Relaxed crystal structures

MgSi2O5 (P2/c), relaxed in r2SCAN:
{"group": "P2/a", "cell": {"a": 11.892, "b": 5.377, "c": 7.811, "beta": 112.36}, "sites": [["Mg", "2e", 0.25, 0.2492, 0], ["Mg", "2e", 0.25, 0.7492, 0], ["Si", "4g", 0.9994, 0.5103, 0.2938], ["Si", "4g", 0.1474, 0.0107, 0.2938], ["O", "2b", 0, 0.5, 0.5], ["O", "2f", 0.25, 1.0033, 0.5], ["O", "4g", 0.0739, 0.2718, 0.2649], ["O", "4g", 0.3632, 0.4997, 0.1411], ["O", "4g", 0.0591, 0.7718, 0.2672], ["O", "4g", 0.2072, 0.9986, 0.141]]}

MgSi2O5 (P-1), relaxed in r2SCAN:
{"group": "P-1", "cell": {"a": 7.752, "b": 7.809, "c": 7.905, "alpha": 74.89, "beta": 84.59, "gamma": 71.46}, "sites": [["Mg", "2i", 0.1171, 0.0077, 0.3614], ["Mg", "2i", 0.3168, 0.0396, 0.0609], ["Si", "2i", 0.1104, 0.7178, 0.1304], ["Si", "2i", 0.2655, 0.695, 0.74], ["Si", "2i", 0.2883, 0.2849, 0.7315], ["Si", "2i", 0.3209, 0.3075, 0.3291], ["O", "2i", 0.1123, 0.2414, 0.8529], ["O", "2i", 0.1374, 0.8637, 0.5996], ["O", "2i", 0.1567, 0.8891, 0.1693], ["O", "2i", 0.1777, 0.6988, 0.9342], ["O", "2i", 0.2014, 0.5248, 0.2707], ["O", "2i", 0.25, 0.1771, 0.2448], ["O", "2i", 0.2751, 0.5001, 0.6996], ["O", "2i", 0.2966, 0.2408, 0.5414], ["O", "2i", 0.4496, 0.1438, 0.8561], ["O", "2i", 0.4689, 0.7124, 0.7295]]}

Mg2Si5O12 (I222), relaxed in r2SCAN:
{"group": "I222", "cell": {"a": 5.334, "b": 9.223, "c": 10.79}, "sites": [["Mg", "2a", 0, 0, 0], ["Mg", "2b", 0.5, 0, 0], ["Si", "2c", 0, 0, 0.5], ["Si", "8k", 0.2994, 0.2535, 0.1679], ["O", "8k", 0.2497, 0.1151, 0.0813], ["O", "8k", 0.3218, 0.4007, 0.0866], ["O", "8k", 0.5673, 0.2267, 0.2368]]}

MgB2O4 (I41/acd), relaxed in r2SCAN:
{"group": "I4_1/acd", "origin": 2, "cell": {"a": 12.157, "c": 5.715}, "sites": [["Mg", "8a", 0, 0.25, 0.375], ["B", "16f", 0.1562, 0.4062, 0.125], ["O", "16e", 0.3607, 0, 0.25], ["O", "16f", 0.0773, 0.3273, 0.125]]}

Mg2Si5O12 (C222), relaxed in r2SCAN:
{"group": "C222", "cell": {"a": 5.294, "b": 8.94, "c": 11.116}, "sites": [["Mg", "2a", 0, 0, 0], ["Mg", "2b", 0.5, 0, 0], ["Si", "4k", 0.25, 0.25, 0.1767], ["Si", "4k", 0.75, 0.25, 0.3405], ["Si", "2d", 0, 0, 0.5], ["O", "8l", 0.2433, 0.104, 0.0919], ["O", "8l", 0.5022, 0.2281, 0.258], ["O", "8l", 0.8097, 0.1041, 0.422]]}

Mg2Si5O12 (Ima2), relaxed in r2SCAN:
{"group": "Ima2", "cell": {"a": 33.796, "b": 6.056, "c": 5.333}, "sites": [["Mg", "8c", 0.106, 0.2494, 0], ["Si", "4b", 0.25, 0.1032, 0.2845], ["Si", "8c", 0.0439, 0.6027, 0.2329], ["Si", "8c", 0.1651, 0.6112, 0.7754], ["O", "4a", 0, 0, 0.747], ["O", "4b", 0.25, 0.2209, 0.5564], ["O", "8c", 0.0496, 0.7276, 0.9658], ["O", "8c", 0.0763, 0.0909, 0.7503], ["O", "8c", 0.1369, 0.1007, 0.2493], ["O", "8c", 0.1556, 0.7197, 0.0473], ["O", "8c", 0.2115, 0.5507, 0.7606]]}

Mg2Si5O12 (P2/c), relaxed in r2SCAN:
{"group": "P2/c", "cell": {"a": 9.626, "b": 9.399, "c": 5.132, "beta": 112.18}, "sites": [["Mg", "2e", 0, 0.8974, 0.25], ["Mg", "2e", 0, 0.2385, 0.25], ["Si", "2f", 0.5, 0.3047, 0.75], ["Si", "4g", 0.3068, 0.0785, 0.3091], ["Si", "4g", 0.2076, 0.4085, 0.757], ["O", "4g", 0.1243, 0.0864, 0.1733], ["O", "4g", 0.3887, 0.2196, 0.474], ["O", "4g", 0.3561, 0.0479, 0.0439], ["O", "4g", 0.3884, 0.3933, 0.8595], ["O", "4g", 0.1179, 0.2636, 0.6427], ["O", "4g", 0.1601, 0.4702, 1.0084]]}

Mg2Si5O12 (P2/c), relaxed in r2SCAN:
{"group": "P2/c", "cell": {"a": 9.87, "b": 9.209, "c": 5.188, "beta": 113.88}, "sites": [["Mg", "2e", 0, 0.8973, 0.25], ["Mg", "2e", 0, 0.2511, 0.25], ["Si", "2f", 0.5, 0.3111, 0.75], ["Si", "4g", 0.3026, 0.0804, 0.3132], ["Si", "4g", 0.2077, 0.4113, 0.6957], ["O", "4g", 0.1228, 0.0926, 0.1777], ["O", "4g", 0.3922, 0.2237, 0.4714], ["O", "4g", 0.3506, 0.0445, 0.0555], ["O", "4g", 0.3866, 0.4038, 0.8415], ["O", "4g", 0.1189, 0.2633, 0.661], ["O", "4g", 0.1571, 0.4636, 0.3639]]}
